Relaxed structures from a DFT study of the MnP-type PtSi(010) / 7.5 F atoms per nm² / MnP-type PtSi(010) junction

They can include metastable forms and reference structures, such as a clean host or a free molecule. Learned potentials proposed many of the starting structures, and made any amorphous part.

The stack (F5Pt57Si57), relaxed in r2SCAN under constraints:
119
Lattice="8.1829 0 0 0.4734 8.1692 0 0 0 39" pbc="T T F"
Pt 1.628 0.217 6.5
Pt 7.396 1.799 6.5
Si 4.985 1.96 6.5
Si 1.607 2.633 6.5
Pt 5.956 4.301 6.5
Pt 3.541 5.884 6.5
Si 1.13 6.044 6.5
Si 5.935 6.717 6.5
Si 0 0 8.305
Pt 5.772 0.16 8.305
Pt 3.357 1.743 8.305
Si 7.706 3.412 8.305
Si 4.328 4.084 8.305
Pt 1.917 4.245 8.305
Pt 7.685 5.827 8.305
Si 3.852 7.496 8.305
Pt 1.628 0.217 10.11
Pt 7.396 1.799 10.11
Si 4.985 1.96 10.11
Si 1.607 2.633 10.11
Pt 5.956 4.301 10.11
Pt 3.541 5.884 10.11
Si 1.13 6.044 10.11
Si 5.935 6.717 10.11
Si 8.166 0.006 11.896
Pt 5.759 0.166 11.919
Pt 3.351 1.753 11.904
Si 7.696 3.428 11.909
Si 4.33 4.08 11.914
Pt 1.919 4.263 11.902
Pt 7.666 5.831 11.904
Si 3.847 7.499 11.928
Pt 1.607 0.196 13.655
Pt 7.431 1.822 13.698
Si 4.987 1.93 13.726
Si 1.617 2.623 13.694
Pt 5.902 4.262 13.728
Pt 3.547 5.921 13.749
Si 1.121 6.06 13.697
Si 5.916 6.693 13.729
Pt 5.706 0.188 15.42
Pt 1.868 4.296 15.445
Pt 7.646 5.875 15.408
Si 8.577 8.104 15.439
Pt 3.345 1.721 15.522
Si 4.229 4.097 15.535
Si 7.736 3.426 15.558
Si 4.008 7.384 15.748
Pt 1.647 0.04 17.045
Si 1.596 2.489 17.076
Pt 5.947 4.155 17.079
Pt 7.525 1.576 17.178
Si 5.15 1.934 17.175
Si 1.124 5.994 17.31
Pt 3.539 5.762 17.46
F 2.131 3.239 18.376
F 4.509 1.515 18.577
Pt 7.479 5.833 18.811
Si 8.219 8.058 18.864
Si 5.292 4.911 19.18
Si 3.339 6.413 19.739
F 8.214 3.294 19.821
F 2.319 1.507 19.997
F 4.314 7.653 20.024
Pt 3.884 4.429 21.046
Si 7.225 6.229 21.119
Pt 7.735 0.306 21.243
Si 7.673 2.719 21.213
Pt 1.52 6.069 21.167
Si 2.987 2.18 21.274
Pt 5.4 2.03 21.391
Si 2.166 4.32 22.75
Si 5.919 0.154 22.79
Si 1.81 7.717 22.81
Pt 1.191 2.016 22.907
Si 5.555 3.724 22.936
Pt 7.937 4.523 22.87
Pt 5.469 6.102 22.94
Pt 3.561 0.499 23.028
Pt 7.616 0.416 24.557
Pt 3.752 4.522 24.61
Si 3.754 6.942 24.647
Si 2.838 2.209 24.704
Si 7.625 2.877 24.666
Pt 1.388 6.143 24.72
Si 7.154 6.286 24.651
Pt 5.283 2.092 24.806
Si 6.039 0.25 26.43
Pt 5.511 6.085 26.449
Pt 3.597 0.398 26.472
Pt 1.171 1.986 26.461
Si 5.549 3.695 26.528
Si 2.164 4.332 26.451
Pt 7.932 4.503 26.489
Si 1.67 7.753 26.481
Pt 7.638 0.456 28.271
Pt 5.223 2.038 28.271
Si 2.813 2.199 28.271
Si 7.617 2.872 28.271
Pt 3.783 4.541 28.271
Pt 1.369 6.123 28.271
Si 7.141 6.284 28.271
Si 3.762 6.957 28.271
Si 6.01 0.239 30.076
Pt 3.6 0.4 30.076
Pt 1.185 1.982 30.076
Si 5.534 3.651 30.076
Si 2.156 4.324 30.076
Pt 7.928 4.485 30.076
Pt 5.513 6.067 30.076
Si 1.679 7.736 30.076
Pt 7.638 0.456 31.881
Pt 5.223 2.038 31.881
Si 2.813 2.199 31.881
Si 7.617 2.872 31.881
Pt 3.783 4.541 31.881
Pt 1.369 6.123 31.881
Si 7.141 6.284 31.881
Si 3.762 6.957 31.881

The stack (F5Pt57Si57), relaxed in r2SCAN under constraints:
119
Lattice="8.1829 0 0 0.4734 8.1692 0 0 0 39" pbc="T T F"
Pt 1.628 0.217 6.5
Pt 7.396 1.799 6.5
Si 4.985 1.96 6.5
Si 1.607 2.633 6.5
Pt 5.956 4.301 6.5
Pt 3.541 5.884 6.5
Si 1.13 6.044 6.5
Si 5.935 6.717 6.5
Si 0 0 8.305
Pt 5.772 0.16 8.305
Pt 3.357 1.743 8.305
Si 7.706 3.412 8.305
Si 4.328 4.084 8.305
Pt 1.917 4.245 8.305
Pt 7.685 5.827 8.305
Si 3.852 7.496 8.305
Pt 1.628 0.217 10.11
Pt 7.396 1.799 10.11
Si 4.985 1.96 10.11
Si 1.607 2.633 10.11
Pt 5.956 4.301 10.11
Pt 3.541 5.884 10.11
Si 1.13 6.044 10.11
Si 5.935 6.717 10.11
Pt 5.774 0.177 11.913
Pt 3.352 1.762 11.907
Si 7.707 3.425 11.904
Si 4.34 4.103 11.934
Pt 1.912 4.252 11.906
Pt 7.671 5.831 11.925
Si 3.854 7.524 11.881
Si 8.653 8.164 11.914
Pt 3.588 5.92 13.628
Pt 1.585 0.198 13.711
Pt 7.424 1.834 13.703
Si 5.018 1.981 13.663
Si 1.589 2.649 13.743
Si 1.146 6.025 13.72
Si 5.939 6.699 13.714
Pt 5.946 4.271 13.779
Pt 3.343 1.783 15.322
Pt 1.863 4.325 15.428
Pt 5.766 0.2 15.467
Si 3.832 7.562 15.48
Si 7.805 3.433 15.607
Si 4.279 4.022 15.613
Pt 7.664 5.86 15.552
Si 8.648 8.132 15.567
Pt 3.681 5.85 17.034
Si 5.131 1.982 17.066
Pt 7.58 1.727 17.179
Si 5.915 6.614 17.175
Pt 1.654 0.041 17.251
Pt 6.086 4.178 17.303
Si 1.247 5.905 17.325
F 4.402 1.297 18.301
F 2.251 3.098 18.383
F 6.445 7.339 18.51
Si 1.225 1.908 18.689
Si 7.167 4.888 19.341
Pt 1.27 5.626 19.64
Si 2.409 7.693 19.568
F 6.415 1.271 19.873
F 4.209 2.958 20.047
Pt 1.331 1.39 21.029
Pt 5.603 5.394 21.133
Si 3.179 5.684 21.11
Si 7.132 1.657 21.245
Si 3.614 2.232 21.335
Pt 7.972 3.869 21.342
Pt 4.148 7.952 21.35
Si 6.068 7.124 22.637
Pt 5.35 1.427 22.911
Si 1.558 3.134 22.87
Si 6.251 3.782 22.897
Pt 8.243 8.121 22.944
Pt 3.862 3.98 23.005
Pt 1.492 5.608 22.986
Si 2.424 7.839 22.956
Pt 5.578 5.644 24.624
Si 7.944 6.429 24.646
Pt 1.256 1.54 24.728
Si 7.003 1.654 24.697
Si 3.619 2.329 24.742
Pt 7.929 3.992 24.691
Si 3.141 5.781 24.708
Pt 4.092 8.08 24.747
Pt 5.364 1.467 26.506
Si 1.528 3.154 26.505
Si 6.344 3.804 26.495
Pt 3.938 3.991 26.501
Pt 1.504 5.556 26.51
Si 5.868 7.211 26.468
Si 2.477 7.889 26.517
Pt 8.25 8.05 26.479
Pt 1.23 1.522 28.298
Si 7.002 1.683 28.298
Si 3.624 2.356 28.298
Pt 7.973 4.024 28.298
Pt 5.558 5.607 28.298
Si 3.147 5.768 28.298
Si 7.952 6.44 28.298
Pt 4.118 8.109 28.298
Pt 5.374 1.466 30.103
Si 1.54 3.135 30.103
Si 6.345 3.808 30.103
Pt 3.934 3.968 30.103
Pt 1.519 5.551 30.103
Si 5.869 7.219 30.103
Si 2.49 7.892 30.103
Pt 8.262 8.053 30.103
Pt 1.23 1.522 31.908
Si 7.002 1.683 31.908
Si 3.624 2.356 31.908
Pt 7.973 4.024 31.908
Pt 5.558 5.607 31.908
Si 3.147 5.768 31.908
Si 7.952 6.44 31.908
Pt 4.118 8.109 31.908

The stack (F5Pt57Si57), relaxed in r2SCAN under constraints:
119
Lattice="8.1829 0 0 0.4734 8.1692 0 0 0 39" pbc="T T F"
Pt 1.628 0.217 6.5
Pt 7.396 1.799 6.5
Si 4.985 1.96 6.5
Si 1.607 2.633 6.5
Pt 5.956 4.301 6.5
Pt 3.541 5.884 6.5
Si 1.13 6.044 6.5
Si 5.935 6.717 6.5
Si 0 0 8.305
Pt 5.772 0.16 8.305
Pt 3.357 1.743 8.305
Si 7.706 3.412 8.305
Si 4.328 4.084 8.305
Pt 1.917 4.245 8.305
Pt 7.685 5.827 8.305
Si 3.852 7.496 8.305
Pt 1.628 0.217 10.11
Pt 7.396 1.799 10.11
Si 4.985 1.96 10.11
Si 1.607 2.633 10.11
Pt 5.956 4.301 10.11
Pt 3.541 5.884 10.11
Si 1.13 6.044 10.11
Si 5.935 6.717 10.11
Pt 5.781 0.174 11.904
Pt 3.346 1.752 11.923
Si 7.708 3.437 11.888
Si 4.343 4.104 11.939
Pt 1.914 4.258 11.907
Pt 7.671 5.836 11.931
Si 3.86 7.52 11.873
Si 0.486 8.167 11.936
Si 5.043 1.969 13.644
Pt 3.593 5.921 13.626
Pt 7.431 1.837 13.656
Si 1.587 2.649 13.737
Si 1.134 6.043 13.725
Si 5.945 6.694 13.701
Pt 1.569 0.181 13.796
Pt 5.947 4.274 13.796
Pt 3.36 1.775 15.26
Pt 1.864 4.358 15.407
Pt 5.81 0.17 15.452
Si 3.822 7.558 15.471
Si 7.796 3.421 15.562
Si 4.244 4.04 15.607
Pt 7.663 5.848 15.587
Si 0.519 8.141 15.691
Si 5.105 1.909 17.018
Pt 3.576 5.93 17.125
Pt 7.573 1.778 17.198
Si 5.881 6.55 17.15
Pt 6.02 4.115 17.262
Si 1.14 5.84 17.375
Pt 1.865 8.163 17.661
F 4.396 1.016 18.136
F 2.479 2.732 18.155
F 6.44 7.125 18.528
Si 1.089 2.274 18.856
Si 7.32 4.531 19.249
Si 2.861 6.894 19.393
Pt 1.472 4.988 19.537
F 6.619 0.823 19.734
F 4.471 2.396 19.979
Pt 1.641 0.708 20.702
Si 7.395 0.951 21.123
Pt 8.271 3.147 21.069
Pt 5.833 4.715 21.075
Si 3.392 4.974 21.062
Si 3.878 1.528 21.182
Pt 4.41 7.261 21.22
Si 6.311 6.447 22.552
Si 1.799 2.396 22.699
Si 6.559 3.055 22.733
Pt 8.509 7.424 22.747
Pt 5.612 0.732 22.791
Si 2.664 7.133 22.8
Pt 4.125 3.254 22.883
Pt 1.735 4.87 22.906
Pt 5.843 4.929 24.505
Si 8.194 5.736 24.493
Pt 1.515 0.817 24.557
Si 7.271 0.944 24.563
Si 3.868 1.61 24.611
Pt 8.181 3.281 24.579
Si 3.409 5.059 24.587
Pt 4.355 7.359 24.59
Si 6.125 6.498 26.338
Pt 8.506 7.339 26.333
Pt 5.615 0.75 26.366
Si 1.78 2.43 26.362
Si 6.597 3.088 26.365
Pt 4.194 3.272 26.368
Pt 1.763 4.841 26.374
Si 2.733 7.177 26.369
Pt 1.483 0.806 28.161
Si 7.255 0.966 28.161
Si 3.876 1.639 28.161
Pt 8.225 3.308 28.161
Pt 5.811 4.89 28.161
Si 3.4 5.051 28.161
Si 8.205 5.724 28.161
Pt 4.371 7.392 28.161
Pt 5.627 0.749 29.966
Si 1.793 2.418 29.966
Si 6.598 3.091 29.966
Pt 4.187 3.252 29.966
Pt 1.772 4.834 29.966
Si 6.121 6.503 29.966
Si 2.743 7.176 29.966
Pt 8.515 7.336 29.966
Pt 1.483 0.806 31.771
Si 7.255 0.966 31.771
Si 3.876 1.639 31.771
Pt 8.225 3.308 31.771
Pt 5.811 4.89 31.771
Si 3.4 5.051 31.771
Si 8.205 5.724 31.771
Pt 4.371 7.392 31.771

The stack (F5Pt58Si58), relaxed in r2SCAN under constraints:
121
Lattice="8.1829 0 0 0.4734 8.1692 0 0 0 39" pbc="T T F"
Pt 1.628 0.217 6.5
Pt 7.396 1.799 6.5
Si 4.985 1.96 6.5
Si 1.607 2.633 6.5
Pt 5.956 4.301 6.5
Pt 3.541 5.884 6.5
Si 1.13 6.044 6.5
Si 5.935 6.717 6.5
Si 0 0 8.305
Pt 5.772 0.16 8.305
Pt 3.357 1.743 8.305
Si 7.706 3.412 8.305
Si 4.328 4.084 8.305
Pt 1.917 4.245 8.305
Pt 7.685 5.827 8.305
Si 3.852 7.496 8.305
Pt 1.628 0.217 10.11
Pt 7.396 1.799 10.11
Si 4.985 1.96 10.11
Si 1.607 2.633 10.11
Pt 5.956 4.301 10.11
Pt 3.541 5.884 10.11
Si 1.13 6.044 10.11
Si 5.935 6.717 10.11
Pt 5.754 0.166 11.92
Pt 3.357 1.747 11.919
Si 7.699 3.414 11.917
Si 4.315 4.087 11.901
Pt 1.918 4.258 11.926
Pt 7.666 5.828 11.898
Si 3.844 7.473 11.944
Si 8.619 8.161 11.864
Pt 1.577 0.159 13.603
Pt 7.421 1.834 13.729
Si 1.607 2.618 13.696
Pt 5.929 4.277 13.676
Si 1.135 6.034 13.711
Si 5.935 6.695 13.711
Si 4.989 1.972 13.76
Pt 3.587 5.907 13.809
Pt 5.743 0.186 15.395
Pt 3.238 1.791 15.379
Pt 1.905 4.285 15.489
Pt 7.64 5.834 15.468
Si 8.614 8.12 15.451
Si 7.691 3.429 15.572
Si 4.351 3.998 15.63
Si 3.925 7.579 15.586
Pt 1.617 0.101 17.134
Si 1.599 2.512 17.13
Pt 7.5 1.733 17.157
Pt 6.036 4.242 17.315
Si 1.234 5.922 17.3
Pt 3.708 5.914 17.272
Si 6.071 6.775 17.37
F 4.086 1.808 18.201
F 2.113 3.308 18.399
Si 5.587 2.203 18.58
Pt 7.757 5.679 19.039
Pt 6.306 0.074 19.17
Si 0.911 7.734 19.206
Si 3.576 6.208 19.638
Si 5.858 4.406 19.758
F 4.398 7.573 19.965
F 0.514 3.242 20.123
F 2.542 1.629 20.164
Pt 5.711 2.255 21.161
Pt 1.74 6.151 21.16
Pt 4.061 4.557 21.291
Si 7.434 6.334 21.319
Si 3.251 2.255 21.433
Pt 8.052 0.389 21.533
Si 8.02 2.811 21.5
Si 2.18 7.746 22.899
Si 6.234 0.33 23.008
Si 2.421 4.457 22.995
Pt 3.914 0.608 23.128
Pt 1.511 2.078 23.146
Si 5.839 3.798 23.067
Pt 8.237 4.642 23.096
Pt 5.775 6.214 23.15
Pt 7.921 0.541 24.836
Pt 4.066 4.639 24.832
Si 4.068 7.076 24.822
Pt 5.587 2.194 24.924
Si 3.16 2.323 24.898
Si 7.935 2.991 24.872
Pt 1.71 6.274 24.856
Si 7.466 6.416 24.851
Si 6.333 0.368 26.648
Pt 3.909 0.526 26.645
Pt 5.824 6.203 26.645
Pt 1.486 2.113 26.663
Si 5.85 3.803 26.691
Si 2.477 4.451 26.65
Pt 8.248 4.63 26.666
Si 1.982 7.874 26.652
Pt 7.951 0.582 28.46
Pt 5.537 2.165 28.46
Si 3.126 2.325 28.46
Si 7.93 2.998 28.46
Pt 4.096 4.667 28.46
Pt 1.682 6.249 28.46
Si 7.454 6.41 28.46
Si 4.076 7.083 28.46
Si 6.323 0.366 30.265
Pt 3.913 0.526 30.265
Pt 1.498 2.109 30.265
Si 5.847 3.777 30.265
Si 2.469 4.45 30.265
Pt 8.241 4.611 30.265
Pt 5.826 6.193 30.265
Si 1.992 7.862 30.265
Pt 7.951 0.582 32.07
Pt 5.537 2.165 32.07
Si 3.126 2.325 32.07
Si 7.93 2.998 32.07
Pt 4.096 4.667 32.07
Pt 1.682 6.249 32.07
Si 7.454 6.41 32.07
Si 4.076 7.083 32.07

The stack (F5Pt56Si56), relaxed in r2SCAN under constraints:
117
Lattice="8.1829 0 0 0.4734 8.1692 0 0 0 39" pbc="T T F"
Pt 1.628 0.217 6.5
Pt 7.396 1.799 6.5
Si 4.985 1.96 6.5
Si 1.607 2.633 6.5
Pt 5.956 4.301 6.5
Pt 3.541 5.884 6.5
Si 1.13 6.044 6.5
Si 5.935 6.717 6.5
Si 0 0 8.305
Pt 5.772 0.16 8.305
Pt 3.357 1.743 8.305
Si 7.706 3.412 8.305
Si 4.328 4.084 8.305
Pt 1.917 4.245 8.305
Pt 7.685 5.827 8.305
Si 3.852 7.496 8.305
Pt 1.628 0.217 10.11
Pt 7.396 1.799 10.11
Si 4.985 1.96 10.11
Si 1.607 2.633 10.11
Pt 5.956 4.301 10.11
Pt 3.541 5.884 10.11
Si 1.13 6.044 10.11
Si 5.935 6.717 10.11
Si 0.014 0.011 11.929
Pt 5.774 0.17 11.901
Pt 3.359 1.757 11.929
Si 7.713 3.445 11.871
Pt 1.932 4.25 11.919
Pt 7.674 5.84 11.924
Si 3.861 7.525 11.87
Si 4.363 4.101 11.972
Pt 7.44 1.823 13.612
Pt 3.615 5.931 13.612
Si 1.201 6.041 13.638
Si 5.021 1.969 13.693
Si 1.591 2.63 13.74
Si 5.916 6.713 13.737
Pt 1.597 0.181 13.777
Pt 5.942 4.251 13.88
Pt 7.706 5.92 15.291
Pt 5.68 0.243 15.424
Pt 3.327 1.829 15.367
Pt 1.879 4.362 15.356
Si 7.768 3.464 15.514
Si 3.896 7.535 15.539
Si 8.05 0.065 15.557
Si 4.368 4.021 15.761
Pt 1.619 0.17 17.044
Pt 7.415 1.841 17.137
Pt 3.585 5.812 17.147
Si 1.223 6.093 17.059
Si 4.967 1.748 17.206
Pt 5.484 3.844 17.992
F 2.061 3.301 18.053
F 0.345 5.522 18.276
F 4.285 0.946 18.431
Si 1.089 2.111 18.549
Si 4.216 5.328 19.412
F 6.875 0.422 19.489
F 1.502 7.217 19.694
Si 6.132 3.782 20.354
Pt 1.554 2.185 20.894
Si 2.556 4.428 20.919
Si 6.294 0.203 20.973
Pt 8.275 4.623 21.012
Pt 5.826 6.157 21.016
Si 2.089 7.951 20.985
Pt 3.864 0.481 21.089
Pt 5.766 2.204 22.27
Si 3.317 2.333 22.549
Si 8.087 2.948 22.606
Si 7.637 6.359 22.593
Pt 8.082 0.522 22.651
Pt 1.868 6.187 22.659
Si 4.211 6.982 22.689
Pt 4.242 4.555 22.821
Si 6.039 3.697 24.301
Si 6.467 0.337 24.45
Pt 4.069 0.516 24.433
Pt 1.658 2.077 24.416
Pt 5.994 6.166 24.428
Si 2.162 7.836 24.417
Si 2.607 4.381 24.504
Pt 8.391 4.561 24.471
Pt 8.126 0.54 26.246
Pt 5.724 2.147 26.161
Si 3.303 2.286 26.22
Si 8.093 2.954 26.248
Pt 1.859 6.226 26.221
Si 7.615 6.382 26.218
Si 4.259 7.053 26.231
Pt 4.263 4.63 26.272
Si 6.49 0.346 28.03
Pt 4.08 0.507 28.03
Pt 1.665 2.089 28.03
Si 6.014 3.758 28.03
Si 2.636 4.43 28.03
Pt 8.408 4.591 28.03
Pt 5.993 6.173 28.03
Si 2.159 7.842 28.03
Pt 8.118 0.563 29.835
Pt 5.703 2.145 29.835
Si 3.293 2.306 29.835
Si 8.097 2.979 29.835
Pt 4.263 4.647 29.835
Pt 1.849 6.23 29.835
Si 7.621 6.39 29.835
Si 4.242 7.063 29.835
Si 6.49 0.346 31.64
Pt 4.08 0.507 31.64
Pt 1.665 2.089 31.64
Si 6.014 3.758 31.64
Si 2.636 4.43 31.64
Pt 8.408 4.591 31.64
Pt 5.993 6.173 31.64
Si 2.159 7.842 31.64

The stack (F5Pt56Si56), relaxed in r2SCAN under constraints:
117
Lattice="8.1829 0 0 0.4734 8.1692 0 0 0 39" pbc="T T F"
Pt 1.628 0.217 6.5
Pt 7.396 1.799 6.5
Si 4.985 1.96 6.5
Si 1.607 2.633 6.5
Pt 5.956 4.301 6.5
Pt 3.541 5.884 6.5
Si 1.13 6.044 6.5
Si 5.935 6.717 6.5
Si 0 0 8.305
Pt 5.772 0.16 8.305
Pt 3.357 1.743 8.305
Si 7.706 3.412 8.305
Si 4.328 4.084 8.305
Pt 1.917 4.245 8.305
Pt 7.685 5.827 8.305
Si 3.852 7.496 8.305
Pt 1.628 0.217 10.11
Pt 7.396 1.799 10.11
Si 4.985 1.96 10.11
Si 1.607 2.633 10.11
Pt 5.956 4.301 10.11
Pt 3.541 5.884 10.11
Si 1.13 6.044 10.11
Si 5.935 6.717 10.11
Pt 5.745 0.156 11.893
Pt 3.353 1.757 11.937
Si 7.736 3.458 11.854
Si 4.334 4.111 11.937
Pt 1.917 4.264 11.874
Pt 7.663 5.846 11.94
Si 3.83 7.511 11.917
Si 0.483 8.163 11.928
Pt 7.457 1.842 13.535
Si 5.004 1.984 13.721
Si 1.611 2.615 13.69
Pt 3.551 5.898 13.674
Si 5.948 6.671 13.712
Pt 1.59 0.163 13.77
Pt 5.951 4.284 13.807
Si 1.108 6.028 13.782
Pt 5.757 0.254 15.225
Pt 3.339 1.826 15.461
Si 7.629 3.432 15.479
Pt 1.811 4.233 15.47
Si 4.061 7.521 15.548
Si 4.292 3.994 15.556
Si 8.576 8.11 15.579
Pt 7.579 5.833 15.681
Pt 7.585 1.769 16.994
Pt 3.748 5.698 16.981
Pt 1.848 0.032 17.058
Si 1.624 2.41 17.174
Si 1.234 6.01 17.269
Si 6.026 5.779 17.513
F 6.375 4.543 18.513
F 6.315 7.037 18.483
F 2.124 3.038 18.583
Si 2.622 7.647 19.29
Pt 2.005 5.42 19.432
F 7.084 0.89 19.599
F 4.677 2.35 19.662
Si 7.74 1.275 21.015
Si 3.835 5.312 20.991
Si 0.345 5.851 20.999
Pt 1.957 0.958 21.122
Si 4.215 1.823 21.097
Pt 6.283 5.129 21.21
Pt 4.729 7.545 21.244
Pt 0.46 3.442 21.301
Pt 5.991 1.087 22.734
Pt 0.614 7.598 22.694
Si 2.182 2.728 22.796
Si 6.893 3.403 22.829
Pt 4.493 3.557 22.772
Si 6.453 6.819 22.792
Pt 2.113 5.174 22.895
Si 3.049 7.443 22.871
Pt 1.813 1.088 24.569
Si 7.587 1.274 24.582
Si 4.216 1.94 24.593
Pt 6.154 5.189 24.618
Si 3.754 5.371 24.634
Si 0.35 6.023 24.575
Pt 0.376 3.593 24.656
Pt 4.725 7.703 24.659
Pt 5.974 1.07 26.417
Si 2.122 2.714 26.397
Si 6.931 3.387 26.426
Pt 4.512 3.551 26.4
Pt 2.114 5.147 26.431
Si 6.464 6.813 26.412
Si 3.071 7.485 26.428
Pt 0.658 7.637 26.377
Pt 1.831 1.104 28.211
Si 7.604 1.264 28.211
Si 4.225 1.937 28.211
Pt 0.391 3.606 28.211
Pt 6.16 5.188 28.211
Si 3.749 5.349 28.211
Si 0.37 6.022 28.211
Pt 4.72 7.69 28.211
Pt 5.976 1.048 30.016
Si 2.142 2.716 30.016
Si 6.946 3.389 30.016
Pt 4.536 3.55 30.016
Pt 2.121 5.132 30.016
Si 6.47 6.801 30.016
Si 3.092 7.474 30.016
Pt 0.681 7.634 30.016
Pt 1.831 1.104 31.822
Si 7.604 1.264 31.822
Si 4.225 1.937 31.822
Pt 0.391 3.606 31.822
Pt 6.16 5.188 31.822
Si 3.749 5.349 31.822
Si 0.37 6.022 31.822
Pt 4.72 7.69 31.822

The stack (F5Pt57Si57), relaxed in r2SCAN under constraints:
119
Lattice="8.1829 0 0 0.4734 8.1692 0 0 0 39" pbc="T T F"
Pt 1.628 0.217 6.5
Pt 7.396 1.799 6.5
Si 4.985 1.96 6.5
Si 1.607 2.633 6.5
Pt 5.956 4.301 6.5
Pt 3.541 5.884 6.5
Si 1.13 6.044 6.5
Si 5.935 6.717 6.5
Si 0 0 8.305
Pt 5.772 0.16 8.305
Pt 3.357 1.743 8.305
Si 7.706 3.412 8.305
Si 4.328 4.084 8.305
Pt 1.917 4.245 8.305
Pt 7.685 5.827 8.305
Si 3.852 7.496 8.305
Pt 1.628 0.217 10.11
Pt 7.396 1.799 10.11
Si 4.985 1.96 10.11
Si 1.607 2.633 10.11
Pt 5.956 4.301 10.11
Pt 3.541 5.884 10.11
Si 1.13 6.044 10.11
Si 5.935 6.717 10.11
Si 8.16 0.006 11.886
Pt 5.752 0.164 11.942
Pt 3.357 1.754 11.906
Si 7.692 3.411 11.928
Si 4.312 4.075 11.892
Pt 1.906 4.254 11.927
Pt 7.673 5.841 11.882
Si 3.844 7.494 11.929
Pt 1.617 0.218 13.638
Si 4.969 1.975 13.738
Si 1.606 2.625 13.713
Pt 5.931 4.283 13.659
Si 1.143 6.061 13.668
Si 5.905 6.719 13.737
Pt 7.38 1.793 13.762
Pt 3.543 5.886 13.76
Pt 7.667 5.848 15.374
Si 8.569 8.158 15.43
Pt 1.888 4.241 15.537
Pt 5.681 0.119 15.606
Pt 3.395 1.806 15.565
Si 7.725 3.408 15.558
Si 4.296 4.148 15.553
Si 3.891 7.439 15.628
Pt 1.653 0.108 16.956
Pt 6.056 4.168 17.086
Si 1.239 6.083 17.132
Si 1.503 2.493 17.178
Pt 7.44 1.624 17.269
Si 5.079 2.014 17.313
Pt 3.637 5.772 17.373
Si 5.948 6.564 17.42
F 1.903 3.063 18.648
F 4.346 1.624 18.685
Pt 7.92 5.98 18.822
Si 7.191 0.127 19.061
Si 2.152 5.283 19.411
F 2.015 0.764 20.005
F 4.721 7.358 20.098
F 6.371 4.624 20.157
Si 1.303 0.354 21.379
Pt 7.065 0.498 21.392
Pt 3.247 4.664 21.394
Pt 1.004 6.288 21.359
Si 5.268 7.902 21.502
Si 5.625 4.314 21.557
Pt 4.689 2.152 21.675
Si 2.827 2.927 22.932
Si 7.404 6.893 23.034
Pt 3.016 0.427 23.126
Pt 0.661 1.981 23.126
Si 6.481 2.246 23.13
Pt 5 6.124 23.127
Si 2.55 6.285 23.111
Pt 7.397 4.511 23.297
Pt 3.303 4.454 24.839
Si 1.396 0.239 24.926
Pt 7.153 0.358 24.872
Si 0.953 3.627 24.882
Si 5.264 7.747 24.919
Pt 4.791 2.003 24.971
Si 5.711 4.306 24.958
Pt 0.944 6.073 24.989
Pt 3.046 0.444 26.728
Pt 0.631 2.022 26.7
Si 6.412 2.176 26.731
Si 3.024 2.87 26.689
Pt 7.37 4.519 26.73
Pt 4.948 6.097 26.699
Si 2.556 6.285 26.739
Si 7.346 6.948 26.706
Si 1.406 0.229 28.516
Pt 7.178 0.39 28.516
Pt 4.764 1.972 28.516
Si 0.93 3.641 28.516
Si 5.734 4.314 28.516
Pt 3.324 4.474 28.516
Pt 0.909 6.057 28.516
Si 5.258 7.726 28.516
Pt 3.034 0.446 30.321
Pt 0.619 2.028 30.321
Si 6.392 2.189 30.321
Si 3.013 2.862 30.321
Pt 7.362 4.531 30.321
Pt 4.947 6.113 30.321
Si 2.537 6.274 30.321
Si 7.341 6.947 30.321
Si 1.406 0.229 32.127
Pt 7.178 0.39 32.127
Pt 4.764 1.972 32.127
Si 0.93 3.641 32.127
Si 5.734 4.314 32.127
Pt 3.324 4.474 32.127
Pt 0.909 6.057 32.127
Si 5.258 7.726 32.127
